Relaxed crystal structures

LuCu2In (Fm-3m), relaxed in r2SCAN:
{"group": "Fm-3m", "cell": {"a": 6.492}, "sites": [["Lu", "4a", 0, 0, 0], ["Cu", "8c", 0.25, 0.25, 0.25], ["In", "4b", 0.5, 0.5, 0.5]]}

CaLuPd2 (Fm-3m), relaxed in r2SCAN:
{"group": "Fm-3m", "cell": {"a": 6.893}, "sites": [["Lu", "4a", 0, 0, 0], ["Pd", "8c", 0.25, 0.25, 0.25], ["Ca", "4b", 0.5, 0.5, 0.5]]}

CaLuAu2 (Fm-3m), relaxed in r2SCAN:
{"group": "Fm-3m", "cell": {"a": 7.075}, "sites": [["Lu", "4a", 0, 0, 0], ["Au", "8c", 0.25, 0.25, 0.25], ["Ca", "4b", 0.5, 0.5, 0.5]]}

CaLuIr2 (Fm-3m), relaxed in PBE:
{"group": "Fm-3m", "cell": {"a": 6.75}, "sites": [["Lu", "4a", 0, 0, 0], ["Ir", "8c", 0.25, 0.25, 0.25], ["Ca", "4b", 0.5, 0.5, 0.5]]}

LuYIr2 (Fm-3m), relaxed in r2SCAN:
{"group": "Fm-3m", "cell": {"a": 6.753}, "sites": [["Lu", "4a", 0, 0, 0], ["Ir", "8c", 0.25, 0.25, 0.25], ["Y", "4b", 0.5, 0.5, 0.5]]}

LuYPt2 (Fm-3m), no spin, relaxed in r2SCAN:
{"group": "Fm-3m", "cell": {"a": 6.887}, "sites": [["Lu", "4a", 0, 0, 0], ["Pt", "8c", 0.25, 0.25, 0.25], ["Y", "4b", 0.5, 0.5, 0.5]]}

CaLuPt2 (Fm-3m), relaxed in r2SCAN:
{"group": "Fm-3m", "cell": {"a": 6.842}, "sites": [["Lu", "4a", 0, 0, 0], ["Pt", "8c", 0.25, 0.25, 0.25], ["Ca", "4b", 0.5, 0.5, 0.5]]}

LiLu2Pt (Fm-3m), relaxed in r2SCAN:
{"group": "Fm-3m", "cell": {"a": 6.845}, "sites": [["Li", "4a", 0, 0, 0], ["Lu", "8c", 0.25, 0.25, 0.25], ["Pt", "4b", 0.5, 0.5, 0.5]]}

LiLu2Ir (Fm-3m), relaxed in r2SCAN:
{"group": "Fm-3m", "cell": {"a": 6.763}, "sites": [["Li", "4a", 0, 0, 0], ["Lu", "8c", 0.25, 0.25, 0.25], ["Ir", "4b", 0.5, 0.5, 0.5]]}

NaLu2Ir (Fm-3m), relaxed in PBE:
{"group": "Fm-3m", "cell": {"a": 6.98}, "sites": [["Na", "4a", 0, 0, 0], ["Lu", "8c", 0.25, 0.25, 0.25], ["Ir", "4b", 0.5, 0.5, 0.5]]}

LiLu2Os (Fm-3m), relaxed in r2SCAN:
{"group": "Fm-3m", "cell": {"a": 6.746}, "sites": [["Li", "4a", 0, 0, 0], ["Lu", "8c", 0.25, 0.25, 0.25], ["Os", "4b", 0.5, 0.5, 0.5]]}

LiLu2Pd (Fm-3m), relaxed in r2SCAN:
{"group": "Fm-3m", "cell": {"a": 6.917}, "sites": [["Li", "4a", 0, 0, 0], ["Lu", "8c", 0.25, 0.25, 0.25], ["Pd", "4b", 0.5, 0.5, 0.5]]}

LiLu2Ru (Fm-3m), relaxed in r2SCAN:
{"group": "Fm-3m", "cell": {"a": 6.761}, "sites": [["Li", "4a", 0, 0, 0], ["Lu", "8c", 0.25, 0.25, 0.25], ["Ru", "4b", 0.5, 0.5, 0.5]]}
